Crystal record: Ni5AlSeS (Cmcm)

This crystal was modelled from Ni5AlSe2 (I4/mmm; itself a constructed crystal) by replacing 50% of the Se by S in an ordered pattern.

How was it computed?
We optimised the atoms and lattice with plane-wave r2SCAN+rVV10 in VASP, keeping the symmetry. We then ran the hybrid HSE06 (VASP) on the result. For comparison we relaxed it with rev-vdW-DF2 (VASP).

Computing times, on virtual CPUs of a shared Intel Xeon server
Method | k-points | One run
r2SCAN+rVV10 (VASP) | 6×6×6 | not given
rev-vdW-DF2 (VASP) | 6×6×6 | not given
mBEEF (VASP) | 6×6×6 | not given
revTPSS (VASP) | 6×6×6 | not given
HSE06 (VASP) | 6×6×6 | not given
PBEsol+DMFT (w2dynamics) | 8×8×8 | 16 min on 16 CPUs
One run is the wall time to compute the 16-atom cell from scratch, at fixed geometry with those k-points, plus any analysis of its bands, orbitals and charges, which differs between methods. HSE06 (VASP) takes its exact exchange from every second k-point along each axis. DMFT's k-points and times are for primitive cells, which can have fewer atoms, and one run covers its bands and all the iterations of its loop.

The properties listed below are for a state with no moment on Ni. The formation energy's elemental references include the S8 molecule. HSE06 tends to make a metal's bands too wide and its moments too large, so a GGA is often nearer to measurement. The density of states is a broadened average over interpolated bands, and can be 20% or more from the value at the Fermi level itself.

Where are the atoms?
The crystal is orthorhombic (Cmcm). Its primitive cell in fractional coordinates:
a, b, c = 4.988, 4.986, 9.268 Å; α, β, γ = 105.6°, 90°, 90°
Al 0 0.5 0.9999
Al 0.5 0 0.0001
Ni 0 0.9993 0.9987
Ni 0.5 0.5007 0.0013
Ni 0.7509 0.3485 0.1986
Ni 0.2491 0.8501 0.1986
Ni 0.7491 0.1515 0.8014
Ni 0.2509 0.6499 0.8014
Ni 0.7509 0.8501 0.1986
Ni 0.2491 0.3485 0.1986
Ni 0.7491 0.6499 0.8014
Ni 0.2509 0.1515 0.8014
S 0 0.171 0.342
S 0.5 0.329 0.658
Se 0.5 0.6824 0.3647
Se 0 0.8176 0.6353

What does the calculation predict?
Formation energy (eV/atom): r2SCAN+rVV10 gives −0.477, rev-vdW-DF2 gives −0.467
Volume per atom (Å³): r2SCAN+rVV10 gives 13.88, rev-vdW-DF2 gives 14.05
Density of states within 0.4 eV of E_F (states/eV per atom): r2SCAN+rVV10 gives 0.51, HSE06 gives 0.30, rev-vdW-DF2 gives 0.57

It has no band gap in r2SCAN+rVV10, and the states at the Fermi level are mainly Ni d. It has none in HSE06 either. Dynamical mean-field theory (PBEsol+DMFT in w2dynamics; U = 8.5 eV and J = 0.93 eV on Ni d; a static U of 3 eV on S p and 3 eV on Se p) describes the paramagnet at 600 K. Such results depend on U and J, and some true Mott insulators stay metals. The paramagnet is a Fermi liquid. It has a mass enhancement of 1.4 and no large unscreened d moment.